Relaxed surfaces of TlAgV2O6 (C2/c)

Miller indices refer to the conventional cell with roughly a = 10.7 Å, b = 10.2 Å, c = 5.8 Å, beta = 102.3°. A slab's termination, or an adsorbate's site, needn't be the most stable one. Unless it was free, the lattice is the bulk crystal's, which may come from another functional.

A (100) slab (4 Ag, 24 O, 4 Tl and 8 V atoms), relaxed in r2SCAN with the first 16 atoms held:
40
Lattice="5.8551 0 0 0 10.5015 0 0 0 25.1696" pbc="T T F"
O 2.25 2.904 10.888
O 3.923 5.153 10.857
O 0.995 5.348 10.857
O 5.178 7.597 10.888
O 4.779 0.875 11.227
O 1.852 9.626 11.227
Ag 2.776 1.099 12.585
Tl 5.704 3.031 12.585
Tl 2.776 7.471 12.585
Ag 5.704 9.402 12.585
O 0.773 0.875 13.943
O 3.701 9.626 13.943
O 3.303 2.904 14.281
O 1.63 5.153 14.313
O 4.558 5.348 14.313
O 0.375 7.597 14.281
Tl 1.353 2.33 7.556
Ag 1.999 6.432 8.195
O 2.317 4.334 8.601
O 5.404 6.188 8.608
O 2.145 8.424 8.788
O 3.109 0.482 9.025
O 0.273 10.477 8.98
O 5.104 2.495 9.093
V 4.757 0.969 9.575
V 1.84 9.828 9.561
V 5.327 6.105 10.234
V 2.405 4.41 10.291
V 3.153 4.396 14.936
V 0.22 6.091 14.878
V 0.785 0.673 15.608
V 3.723 9.533 15.594
O 3.376 8.006 16.076
O 5.371 10.02 16.144
O 2.352 0.024 16.189
O 0.48 2.077 16.382
O 3.076 4.313 16.561
O 0.308 6.167 16.569
Ag 0.626 4.069 16.974
Tl 1.272 8.171 17.614

A (100) slab (6 Ag, 36 O, 6 Tl and 12 V atoms), relaxed in r2SCAN with the first 24 atoms held:
60
Lattice="5.8551 0 0 0 10.5015 0 0 0 30.4744" pbc="T T F"
Ag 2.776 1.099 12.585
Tl 5.704 3.031 12.585
Tl 2.776 7.471 12.585
Ag 5.704 9.402 12.585
O 0.773 0.875 13.943
O 3.701 9.626 13.943
O 3.303 2.904 14.281
O 1.63 5.153 14.313
O 4.558 5.348 14.313
O 0.375 7.597 14.281
V 3.152 4.402 14.883
V 0.224 6.099 14.883
V 0.786 0.848 15.592
V 3.714 9.653 15.592
O 2.308 0.097 16.162
O 0.635 2.346 16.193
O 3.563 8.155 16.193
O 5.235 10.404 16.162
O 3.165 4.376 16.531
O 0.237 6.126 16.531
Tl 4.089 2.22 17.89
Ag 1.161 4.151 17.89
Ag 4.089 6.35 17.89
Tl 1.161 8.282 17.89
Tl 5.848 3.929 7.544
Ag 2.326 6.56 8.535
O 2.123 8.601 8.637
O 2.325 4.428 8.767
O 5.379 6.076 8.853
O 0.422 0.302 9.015
O 3.353 0.55 9.049
V 1.96 10.017 9.472
O 5.08 2.751 9.563
V 4.882 1.112 9.753
V 2.43 4.347 10.454
V 5.359 6.062 10.501
O 2.291 2.821 11.017
O 3.904 5.157 11.07
O 1.026 5.27 11.079
O 5.266 7.587 11.098
O 1.941 9.756 11.109
O 4.855 0.772 11.383
O 4.938 4.479 19.091
O 0.034 0.094 19.405
O 1.996 5.996 19.365
O 4.527 8.165 19.377
O 2.911 10.482 19.396
O 1.647 2.43 19.458
V 1.508 0.904 20.02
V 4.434 9.69 19.973
V 4.911 4.138 20.722
O 4.713 2.5 20.912
V 1.978 5.735 21.003
O 0.584 4.701 21.426
O 3.516 4.949 21.459
O 4.414 9.677 21.621
O 1.612 0.823 21.708
O 1.815 7.152 21.837
Ag 1.611 9.192 21.939
Tl 3.945 1.322 22.93

A (100) slab (6 Ag, 36 O, 6 Tl and 12 V atoms), relaxed in r2SCAN with the first 32 atoms held:
60
Lattice="5.8551 0 0 0 10.5015 0 0 0 32.3863" pbc="T T F"
O 0.677 2.904 12.585
O 4.86 5.153 12.616
O 1.932 5.348 12.616
O 3.605 7.597 12.585
V 0.526 4.402 13.186
V 3.454 6.099 13.186
V 4.016 0.848 13.895
V 1.088 9.653 13.895
O 5.538 0.097 14.465
O 3.865 2.346 14.497
O 0.938 8.155 14.497
O 2.61 10.404 14.465
O 0.539 4.376 14.835
O 3.467 6.126 14.835
Tl 1.464 2.22 16.193
Ag 4.391 4.151 16.193
Ag 1.464 6.35 16.193
Tl 4.391 8.282 16.193
O 2.388 4.376 17.551
O 5.316 6.126 17.551
O 3.245 0.097 17.921
O 4.918 2.346 17.89
O 1.99 8.155 17.89
O 0.317 10.404 17.921
V 4.767 0.848 18.491
V 1.839 9.653 18.491
V 2.401 4.402 19.2
V 5.329 6.099 19.2
O 2.25 2.904 19.801
O 3.923 5.153 19.77
O 0.995 5.348 19.77
O 5.178 7.597 19.801
O 0.541 0.315 7.605
O 3.468 10.186 7.605
O 2.522 2.309 7.971
O 5.45 8.192 7.971
V 2.166 0.749 8.199
V 5.094 9.753 8.199
O 2.124 0.564 9.895
O 5.052 9.937 9.895
Tl 3.11 2.86 10.596
Tl 0.182 7.641 10.596
Ag 0.28 1.109 11.172
Ag 3.207 9.393 11.172
O 4.008 0.938 12.234
O 1.08 9.563 12.234
O 4.775 0.938 20.152
O 1.847 9.563 20.152
Ag 2.648 1.109 21.214
Ag 5.575 9.393 21.214
Tl 5.673 2.86 21.79
Tl 2.745 7.641 21.79
O 0.803 0.564 22.491
O 3.731 9.937 22.491
V 0.762 0.749 24.187
V 3.689 9.753 24.187
O 0.405 2.309 24.415
O 3.333 8.192 24.415
O 2.387 0.315 24.781
O 5.314 10.186 24.781
